Relaxed structures: amorphous Al55La23Mg22 oxynitride with 7% N

A learned potential made each cell by melting and quenching, and DFT then relaxed it at 0 K.

A cell of the glass, with its volume free (Al24La10Mg9N4O54), relaxed in r2SCAN+rVV10:
101
Lattice="10.9879 0 0 0 10.9879 0 0 0 10.9879" pbc="T T T"
Al 2.843 1.794 0.018
O 1.682 6.649 0.02
Al 9.622 9.419 0.18
La 6.623 0.317 0.412
Mg 8.504 3.958 0.599
O 3.419 4.596 0.561
Mg 10.771 6.363 0.715
O 9.401 7.79 0.714
O 2.62 0.309 0.855
O 6.976 2.725 0.876
O 1.524 2.775 0.912
O 7.192 5.517 0.941
O 8.855 10.697 1.032
Al 3.031 6.214 1.137
Al 1.074 10.59 1.344
O 4.685 6.938 1.407
Al 3.56 9.916 1.443
Al 0.206 2.471 2.041
O 9.688 3.331 2.008
O 5.097 10.211 2.095
Al 6.222 6.333 2.181
O 0.027 0.69 2.29
Mg 2.586 3.853 2.283
O 2.097 9.537 2.472
Mg 8.95 7.772 2.568
Al 9.166 0.218 2.749
O 2.165 5.846 2.656
O 10.315 6.3 2.695
O 3.892 2.639 2.894
O 7.101 7.634 2.92
O 7.449 0.664 2.952
La 6.197 2.687 3.092
O 9.302 9.523 3.436
O 5.948 5.176 3.485
Al 0.829 6.488 3.614
O 0.844 2.925 3.664
La 6.39 9.697 3.976
La 9.472 4.431 4.076
Al 1.845 9.729 4.229
O 9.661 1.307 4.293
O 2.243 0.687 4.396
Al 3.556 1.86 4.42
O 0.746 8.107 4.351
Al 0.483 1.266 4.56
O 5.088 1.071 4.722
Al 10.228 9.114 4.877
O 7.676 3.112 5.009
O 0.459 5.413 4.965
Al 6.082 6.08 4.996
O 5.292 7.623 5.025
O 0.373 10.454 5.083
Al 8.367 1.558 5.46
O 2.928 9.286 5.496
O 3.305 3.2 5.579
Mg 1.418 3.805 5.601
O 7.782 5.777 5.567
O 7.349 0.214 5.805
O 0.596 2.071 6.21
N 9.383 8.404 6.245
Al 4.321 8.51 6.206
Al 5.558 0.663 6.379
O 5.309 5.176 6.392
O 5.528 9.785 6.511
Mg 6.96 4.036 6.712
Al 3.773 4.359 6.837
Al 8.603 6.843 6.775
La 0.82 7.025 6.912
O 8.908 1.912 7.132
O 2.101 4.951 7.15
La 2.043 10.949 7.097
O 4.028 0.727 7.312
O 6.139 2.181 7.309
O 3.719 7.525 7.49
Al 10.579 1.931 7.662
La 7.73 9.725 7.679
N 9.853 6.016 7.845
O 7.169 7.358 7.753
Mg 5.322 6.597 7.946
O 10.908 0.349 8.257
Al 7.573 2.144 8.384
O 1.209 8.921 8.387
O 4.137 3.987 8.525
Mg 4.275 2.021 8.651
O 10.75 3.305 8.685
N 7.723 3.929 8.871
Al 9.496 4.545 8.857
Al 10.918 9.868 9.14
O 7.402 0.638 9.217
O 2.317 2.022 9.336
O 9.295 9.203 9.415
La 1.79 4.265 9.489
O 5.427 6.519 9.856
La 7.969 6.924 9.993
Mg 1.928 8.429 10.185
La 5.56 4.148 10.537
O 4.59 1.865 10.633
O 9.812 5.093 10.567
O 6.582 8.849 10.666
Al 5.125 7.92 10.883
N 0.429 9.726 10.921
O 3.642 8.882 10.981

A cell of the glass, with its volume free (Al24La10Mg10N4O55), relaxed in r2SCAN+rVV10:
103
Lattice="10.9006 0 0 0 10.9006 0 0 0 10.9006" pbc="T T T"
Al 10.326 6.589 0.01
La 2.944 7.002 0.118
O 8.694 7.365 0.051
O 10.322 9.779 0.052
N 5.714 8.66 0.169
Al 10.693 2.128 0.442
O 8.962 2.948 0.406
Al 2.503 0.021 0.538
O 4.281 0.554 0.468
O 7.331 5.209 1.097
O 0.849 6.704 1.136
O 6.084 2.418 1.235
O 0.645 3.458 1.321
Al 2.43 3.316 1.435
Mg 5.64 4.458 1.547
Al 8.639 4.179 1.649
Mg 7.969 1.712 1.677
O 9.757 5.525 1.712
O 10.046 1.162 1.845
Mg 8.145 6.855 1.97
Al 5.314 8.445 1.956
O 7.397 10.776 1.953
Al 0.571 5.15 2.063
O 3.76 7.664 2.101
O 2.527 4.914 2.222
O 2.012 10.625 2.209
Mg 5.43 0.765 2.303
La 10.561 9.782 2.276
O 3.199 2.215 2.602
O 6.46 7.49 2.92
O 9.032 8.25 3.043
N 8.538 3.101 3.143
O 5 9.851 3.181
Al 2.189 1.004 3.505
Al 9.951 1.926 3.489
O 5.346 4.816 3.46
O 0.753 1.926 3.941
O 0.566 5.062 3.862
La 2.843 8.636 3.907
Mg 4.46 3.158 4.035
Al 2.364 5.15 3.965
Al 6.202 6.197 4.177
O 0.559 8.738 4.174
La 7.473 9.703 4.157
N 5.549 1.416 4.257
O 7.941 5.682 4.427
O 9.471 0.496 4.558
Al 8.134 3.943 4.743
O 2.56 6.623 4.807
La 10.118 6.873 4.835
Al 4.562 10.889 4.804
N 2.757 0.043 4.973
O 2.986 3.956 5.101
O 9.454 3.06 5.635
O 5.525 7.052 5.564
Al 6.384 1.881 5.745
O 8.844 8.756 5.832
O 6.822 3.582 5.941
O 5.485 9.91 5.974
Al 9.198 1.38 6.137
La 0.975 3.076 6.065
La 0.243 9.859 6.171
O 7.606 0.82 6.511
Al 5.382 8.311 6.762
O 0.425 7.646 6.888
La 3.103 5.955 6.954
O 10.595 1.13 7.166
O 5.391 1.943 7.181
O 0.688 4.983 7.384
Al 8.438 8.305 7.478
O 3.82 8.076 7.556
Mg 6.184 0.007 7.785
Al 6.093 3.564 7.775
O 8.94 6.668 7.831
O 6.724 8.536 7.933
O 2.03 2.238 8.089
O 4.946 4.882 8.069
Mg 3.826 1.621 8.237
Al 10.702 6.4 8.152
Mg 2.839 9.446 8.475
O 9.289 9.463 8.488
O 1.068 10.274 8.527
O 4.325 10.658 8.634
Al 0.765 1.188 8.799
O 7.436 4.043 8.787
O 2.65 5.453 9.217
Mg 1.21 4.051 9.324
O 4.956 2.805 9.431
Al 10.777 9.226 9.386
O 10.673 2.486 9.519
Mg 9.153 3.681 9.487
O 0.342 7.545 9.55
Al 4.04 4.363 9.688
O 10.373 5.233 9.732
La 6.888 6.173 9.733
O 6.441 0.413 9.847
Al 4.776 10.028 10.285
O 2.947 9.449 10.5
Al 5.532 1.723 10.639
O 1.259 1.025 10.719
O 2.84 3.447 10.687
La 7.905 9.665 10.716
O 4.882 5.391 10.86

A cell of the glass, with its volume free (Al24La10Mg10N4O55), relaxed in r2SCAN+rVV10:
103
Lattice="10.9498 0 0 0 10.9498 0 0 0 10.9498" pbc="T T T"
Al 7.404 0.376 0.069
O 8.953 1.387 0.121
La 0.296 0.619 0.345
O 5.855 10.213 0.252
O 0.282 8.846 0.532
Al 2.043 9.075 0.51
N 5.398 7.109 0.63
O 0.128 2.877 0.665
O 4.063 2.141 0.793
O 8.014 8.29 0.797
Al 5.772 2.678 0.872
O 8.757 4.958 0.882
Al 6.33 8.704 0.982
O 5.743 4.365 1.091
La 0.29 5.984 1.069
O 2.254 4.384 1.458
O 7.597 10.93 1.925
O 2.742 9.643 1.982
Al 1.056 3.245 2.196
O 10.478 0.034 2.432
O 1.857 1.655 2.43
O 6.615 2.347 2.423
Al 3.623 1.828 2.497
Al 5.402 6.861 2.528
Al 8.463 5.391 2.599
La 9.153 2.099 2.664
O 10.58 4.146 2.732
O 5.591 8.692 2.665
La 9.189 8.985 2.744
O 9.689 6.645 2.83
O 6.845 5.978 2.938
Al 4.182 9.719 3.008
Al 6.445 0.69 3.076
Al 2.945 4.809 3.096
O 1.64 6.421 3.064
Mg 5.949 4.125 3.195
O 4.061 3.34 3.326
N 4.62 0.516 3.402
N 4.153 6.119 3.717
O 8.36 4.183 3.946
O 1.678 3.891 4.068
Al 2.751 7.29 4.149
La 1.245 10.67 4.089
O 3.395 8.934 4.385
O 7.494 0.648 4.554
O 0.099 8.724 4.603
O 10.574 1.687 4.655
La 0.002 5.669 4.7
O 7.982 8.7 4.74
O 5.951 3.848 5.229
Al 0.908 2.794 5.264
Mg 4.665 5.273 5.53
Al 7.64 4.211 5.566
Al 7.467 10.116 5.558
O 2.125 1.593 5.694
Mg 9.063 1.297 5.823
La 4.395 1.966 5.787
O 2.062 7.088 5.775
Mg 8.613 7.607 6.193
Al 0.729 8.227 6.283
O 8.345 2.937 6.512
O 7.996 5.691 6.478
O 1.599 9.777 6.494
N 0.261 3.857 6.602
O 6.092 9.947 6.598
O 10.388 7.052 6.676
O 8.749 10.526 6.729
La 3.858 8.961 6.817
O 3.541 4.256 6.965
O 5.438 6.125 7.106
O 3.835 0.432 7.495
Al 9.754 3.243 7.55
Al 7.009 6.279 7.844
La 1.44 0.596 7.942
Mg 1.806 3.887 7.941
O 7.582 7.956 7.885
O 10.019 1.522 7.965
Al 4.193 5.414 8.127
Al 6.68 9.429 8.229
Al 9.102 0.076 8.39
Mg 10.467 5.857 8.358
O 3.51 7.023 8.437
O 0.945 8.121 8.511
O 9.51 4.232 8.938
O 5.081 9.174 8.894
O 2.281 2.384 9.224
O 1.334 5.329 9.232
Al 1.979 6.928 9.223
O 7.59 10.629 9.22
O 10.349 10.203 9.275
O 6.874 5.783 9.52
La 4.411 0.519 9.808
O 4.3 4.769 9.757
Al 10.693 8.564 9.77
O 9.954 6.986 9.949
Mg 4.322 7.875 10.089
O 2.322 10.369 10.254
O 6.396 1.786 10.504
Mg 9.335 3.38 10.643
Mg 2.923 3.595 10.68
Al 5.608 5.485 10.747
Mg 8.224 6.603 10.735
O 2.479 7.5 10.826

A cell of the glass, with its volume free (Al24La10Mg9N4O54), relaxed in r2SCAN+rVV10:
101
Lattice="10.9147 0 0 0 10.9147 0 0 0 10.9147" pbc="T T T"
Mg 2.999 4.942 0.028
O 9.706 6.852 0.035
N 1.853 9.075 0.209
O 5.841 0.098 0.394
Al 8.991 2.436 0.43
O 9.449 4.129 0.647
O 7.109 6.129 0.896
Al 8.765 5.683 0.982
O 3.377 3.427 1.126
Mg 10.68 0.449 1.354
O 9.916 9.538 1.403
O 4.76 6.924 1.511
O 1.695 0.508 1.651
La 5.708 2.528 1.673
La 0.412 7.463 1.716
Al 2.438 9.84 1.715
Al 5.616 10.101 1.829
O 6.888 8.865 1.909
O 9.099 1.557 1.999
Al 6.437 7.159 2.172
O 4.048 9.626 2.359
O 9.488 5.912 2.577
O 2.375 5.516 2.826
Al 4.013 6.106 2.84
O 1.109 2.956 2.912
Al 2.793 3.577 2.883
O 5.98 0.481 3.016
O 4.996 4.615 2.958
O 1.758 8.899 3.138
O 3.585 1.845 3.166
La 8.59 10.321 3.286
La 9.906 3.534 3.405
Mg 1.632 1.153 3.577
O 7.273 3.286 3.614
N 6.925 6.557 3.845
O 10.884 0.059 4.02
Al 6.431 4.764 4.016
Al 8.771 6.659 4.044
O 9.626 8.184 4.033
Al 4.567 0.735 4.084
O 4.037 7.176 4.3
Al 3.143 8.78 4.308
O 3.115 3.874 4.699
Mg 0.338 9.065 4.695
O 3.639 10.393 4.887
Mg 7.186 1.92 5.129
Mg 2.338 5.862 5.087
O 9.199 5.415 5.194
O 7.52 10.889 5.186
O 9.515 2.062 5.255
O 5.171 1.813 5.389
Mg 5.624 6.797 5.529
O 1.909 8.009 5.543
O 0.874 4.563 5.577
O 1.391 1.558 5.707
Al 4.499 3.433 5.729
O 5.696 4.725 5.659
Al 10.721 0.666 5.767
Al 1.95 3.199 5.957
O 10.497 9.844 6.34
Al 10.402 5.223 6.416
Al 9.185 2.554 6.922
O 7.471 2.421 7.05
O 6.34 7.553 7.134
La 7.98 10.101 7.133
N 3.4 3.176 7.183
O 3.003 6.048 7.154
Al 2.636 7.777 7.169
O 3.984 8.864 7.187
La 3.894 0.505 7.369
O 9.931 1.087 7.534
O 10.042 3.9 7.532
O 10.855 6.472 7.517
Mg 10.651 8.411 7.731
O 8.796 8.188 8.228
Al 3.219 4.639 8.263
Al 7.547 6.983 8.313
Al 5.256 8.446 8.403
O 5.841 10.159 8.448
O 1.636 8.338 8.561
La 6.429 3.64 8.734
O 7.953 5.386 8.79
O 2.207 0.315 8.996
O 5.172 1.687 9.099
Al 9.851 0.642 9.23
O 10.515 9.918 9.31
O 8.091 0.214 9.449
O 1.935 4.117 9.431
La 10.647 5.147 9.455
O 4.499 4.972 9.563
O 4.107 7.682 9.576
O 6.597 7.785 9.607
Al 1.327 9.847 9.565
Al 6.297 0.483 9.689
Al 2.491 7.726 10.128
N 10.493 1.703 10.521
La 2.011 1.997 10.59
Mg 5.443 6.548 10.558
La 8.484 8.894 10.63
O 7.294 2.604 10.794
O 1.696 6.35 10.838

A cell of the glass, with its volume free (Al24La10Mg10N4O55), relaxed in r2SCAN+rVV10:
103
Lattice="10.9813 0 0 0 10.9813 0 0 0 10.9813" pbc="T T T"
O 3.945 10.94 0.02
Al 6.042 7.564 0.111
O 1.64 9.023 0.059
O 6.188 9.287 0.158
O 10.081 10.264 0.182
Al 10.753 0.92 0.333
La 3.426 5.092 0.286
Mg 6.983 5.163 0.381
N 1.555 0.972 0.613
O 4.426 7.09 0.722
La 7.782 10.787 0.749
Al 2.476 10.37 0.824
Mg 4.582 1.456 1.169
O 6.519 1.639 1.345
Mg 9.756 3.599 1.327
O 0.568 6.417 1.292
O 6.922 6.94 1.575
O 9.981 1.705 1.735
O 5.388 4.353 1.695
O 8.016 4.254 1.845
La 10.687 8.619 1.82
Al 6.633 3.16 2.179
O 2.388 4.415 2.45
O 2.733 9.709 2.473
Al 0.973 5.435 2.632
La 1.459 1.98 2.737
La 4.943 8.385 2.699
O 8.529 9.729 2.838
O 3.9 1.896 2.963
O 10.696 4.253 2.979
Mg 7.814 5.951 2.959
O 0.329 10.471 3.361
O 9.244 7.15 3.767
O 6.2 2.897 3.878
La 4.265 4.253 3.877
O 1.056 6.551 3.978
Al 1.909 10.089 4.024
O 4.961 10.258 4.029
Al 8.245 8.63 4.219
Al 4.244 0.822 4.34
O 4.353 6.614 4.325
La 9.491 0.539 4.535
Al 10.229 3.686 4.581
O 6.846 5.356 4.626
O 2.511 0.635 4.717
N 6.538 8.322 4.705
O 0.278 2.318 4.834
O 8.692 2.978 4.78
Al 10.534 6.671 4.883
Al 7.161 3.673 5.121
Mg 2.584 7.099 5.115
Al 5.939 6.738 5.302
O 2.112 8.951 5.294
O 9.26 9.366 5.45
O 10.269 5.088 5.635
Al 5.578 9.735 5.699
O 5.141 0.838 5.878
O 3.621 3.17 6.318
O 10.906 7.491 6.359
O 0.552 10.576 6.57
O 6.511 3.361 6.711
Al 10.468 9.171 6.738
La 1.493 1.734 6.772
Al 5.084 2.287 6.838
O 4.144 9.097 6.768
O 8.766 0.717 6.85
N 2.695 6.333 6.98
O 5.577 6.585 6.997
Al 2.265 9.728 7.034
O 6.62 9.805 7.142
Al 9.884 5.061 7.39
Al 4.117 7.413 7.527
Al 1.137 6.966 7.655
O 10.278 3.402 7.809
Mg 3.093 4.509 7.765
O 8.329 5.616 7.819
Al 8.132 10.34 7.77
O 2.803 0.223 8.065
O 9.361 9.093 8.183
Mg 6.429 5.402 8.34
N 1.385 8.65 8.319
La 8.187 2.304 8.437
O 5.27 1.838 8.533
O 10.966 5.902 8.491
O 1.844 3.088 8.867
O 4.586 4.678 9.015
Mg 8.656 7.188 9.035
La 5.119 10.315 8.969
O 4.105 8.065 9.192
O 7.59 0.136 9.302
Al 0.157 3.284 9.38
Al 5.251 3.176 9.664
Mg 10.826 9.176 9.662
Al 2.436 8.079 9.776
Mg 2.731 1.475 9.901
O 10.257 1.835 9.891
O 6.893 3.742 9.94
O 6.899 6.627 9.894
O 1.922 6.403 10.005
Al 0.201 6.126 10.48
O 10.031 7.494 10.454
O 10.755 4.38 10.726
O 4.023 2.737 10.817

A cell of the glass, with its volume free (Al24La10Mg9N4O54), relaxed in r2SCAN+rVV10:
101
Lattice="10.8398 0 0 0 10.8398 0 0 0 10.8398" pbc="T T T"
Al 6.182 2.918 0.059
Al 9.732 9.588 0.086
O 7.515 1.759 0.301
O 0.359 8.669 0.307
La 6.618 7.186 0.526
O 4.602 2.419 0.641
O 6.457 4.534 0.649
O 10.09 0.391 0.691
N 10.141 3.329 0.817
La 3.243 5.21 0.869
Al 9.08 1.85 1.037
O 8.313 9.082 0.998
La 3.478 9.778 1.002
Mg 9.331 5.286 1.357
O 2.387 7.523 1.669
Al 0.709 8.044 1.933
O 5.524 8.828 1.868
O 10.512 6.667 2.176
Al 4.529 2.223 2.394
La 6.85 10.635 2.396
Al 0.163 3.375 2.454
O 7.908 6.135 2.483
Al 10.412 0.318 2.597
O 3.46 0.824 2.57
O 4.984 6.426 2.643
O 8.842 1.192 2.726
O 1.566 4.493 2.7
Mg 8.97 7.962 2.661
Mg 6.004 4.749 2.756
O 4.085 3.843 2.924
O 6.12 1.96 3.047
N 10.64 9.376 2.981
N 0.61 1.75 3.264
O 9.685 4.225 3.401
Mg 3.147 7.083 3.451
Al 5.614 7.886 3.499
O 7.39 8.529 3.633
Al 2.259 1.059 3.825
Mg 0.318 5.775 3.907
O 4.071 8.738 3.938
Al 8.429 5.401 4.008
Al 2.746 4.183 4.175
O 1.398 7.459 4.375
O 6.997 4.524 4.474
Al 0.618 9.045 4.596
O 1.844 10.34 4.58
La 7.851 2.366 4.937
O 3.375 5.702 4.898
N 2.577 2.446 5.01
Al 0.688 2.698 4.996
O 9.48 6.445 4.955
O 6.958 10.558 5.014
O 1.034 4.426 5.229
Al 3.36 9.675 5.209
O 5.945 7.491 5.354
Al 7.205 8.77 5.383
O 4.17 0.336 5.502
O 10.162 2.22 5.916
Mg 5.055 5.779 6.038
O 10.68 8.774 6.145
Al 5.782 0.237 6.151
Mg 2.376 7.034 6.166
Al 3.882 2.039 6.263
O 5.8 1.946 6.38
Al 10.179 7.07 6.44
O 3.002 8.797 6.623
O 4.354 3.804 6.752
O 8.188 8.833 6.792
O 7.755 3.488 7.047
O 0.82 6.402 7.242
Mg 9.811 10.055 7.382
Al 5.997 3.385 7.49
Al 10 1.839 7.617
La 2.1 4.334 7.6
O 3.668 6.341 7.6
O 5.722 10.197 7.599
O 8.602 0.805 7.725
O 0.375 0.571 7.937
O 3.135 1.653 7.869
O 9.166 6.665 7.878
O 6.104 5.19 8.101
Al 8.164 8.052 8.34
La 4.226 8.784 8.556
O 10.376 3.228 8.666
Al 1.869 0.726 8.81
La 8.301 4.599 8.916
Al 4.617 5.65 8.908
O 5.952 2.604 9.143
O 6.699 8.112 9.204
O 9.335 9.175 9.207
La 7.042 0.062 9.317
O 3.696 4.306 9.522
La 0.167 6.939 9.599
O 2.552 10.142 9.585
Mg 3.837 2.36 9.652
O 1.767 2.113 9.994
O 1.175 4.935 10.126
Al 0.464 3.286 10.217
O 4.453 6.786 10.261
O 8.988 6.201 10.494
O 5.195 10.363 10.54
